Relaxed point defects in LuY2CuO6 (P-1)

Each is one defect in a periodic cell, named by the atoms that it adds and removes. Nearby atoms may have rearranged, and its site needn't be the most stable one. Unless it was free, the lattice is the bulk crystal's, which may come from another functional.

One O vacancy (Cu8Lu8O47Y16, net moment 2 μB), relaxed in r2SCAN:
79
Lattice="-5.4501 -5.2525 -6.7967 5.7406 -5.4711 6.6916 -8.295 -5.4549 6.6787" pbc="T T T"
O -5.432 -6.264 -4.81
Cu -6.175 -5.325 -3.42
Cu -2.656 -5.304 -3.414
O -6.841 -6.924 -2.771
O -3.319 -6.923 -2.755
O -3.384 -4.375 -2.01
Y -8.575 -8.16 -1.876
Y -5.034 -8.198 -1.87
Y -1.509 -8.154 -1.908
Y -1.674 -2.809 -1.812
O -5.128 -6.664 -0.22
O -1.677 -6.663 -0.247
Lu -3.356 -5.297 0.003
O -4.955 -9.451 0.068
O -11.98 -9.357 0.11
O -8.65 -9.277 0.098
O -1.259 -9.242 0.127
Lu -6.913 -10.457 0.16
Lu -2.995 -10.438 0.176
O -1.601 -3.957 0.165
O -6.573 -11.903 1.726
O -3.323 -11.891 1.723
Y -5.029 -7.897 1.727
Y -8.588 -7.826 1.764
Y -1.51 -7.787 1.76
Y -1.716 -2.497 1.779
O -10.221 -11.706 1.868
O -6.823 -6.368 1.955
O -3.31 -6.352 1.953
O 0.177 -6.288 1.959
O -6.812 -9.2 2.271
O -3.192 -9.192 2.303
O 0.254 -9.171 2.624
O -10.329 -9.114 2.621
O -3.371 -3.848 2.68
O 0.073 -3.77 2.732
Cu -7.406 -10.807 3.209
Cu -3.961 -10.788 3.205
Cu -7.597 -5.442 3.331
Cu -4.05 -5.44 3.346
Cu -0.548 -5.383 3.401
Cu 2.93 -5.401 3.375
O -8.089 -12.454 3.952
O -4.695 -7.05 3.983
O -8.224 -7.047 3.995
O 2.24 -7.02 4.027
O -4.617 -12.437 4.084
O -1.127 -7.024 4.08
O -8.172 -9.74 4.647
O -4.657 -9.705 4.622
O -1.162 -9.846 4.669
Y 0.587 -8.389 4.704
O -4.847 -4.479 4.677
Y -6.369 -13.673 4.843
Y -6.459 -8.329 4.85
O -1.317 -4.459 4.821
O 2.253 -4.48 4.831
Y -2.937 -8.269 4.879
O -6.444 -12.186 6.448
O -2.833 -12.136 6.464
Lu -4.653 -10.846 6.516
O -6.549 -6.858 6.482
O -3.027 -6.758 6.497
O 3.974 -6.745 6.5
Lu -8.158 -10.795 6.57
Lu -1.154 -10.753 6.723
Lu -8.248 -5.483 6.664
Lu -4.833 -5.488 6.654
O -6.386 -9.482 6.847
O -2.915 -9.432 6.824
O 0.623 -9.182 6.792
Y -6.325 -13.307 8.406
Y -6.479 -8.007 8.49
Y -2.963 -7.977 8.479
O -4.652 -11.776 8.61
Y 0.54 -8.138 8.735
O -1.244 -9.344 9.307
O -4.722 -9.24 9.386
O -2.594 -9.972 11.397
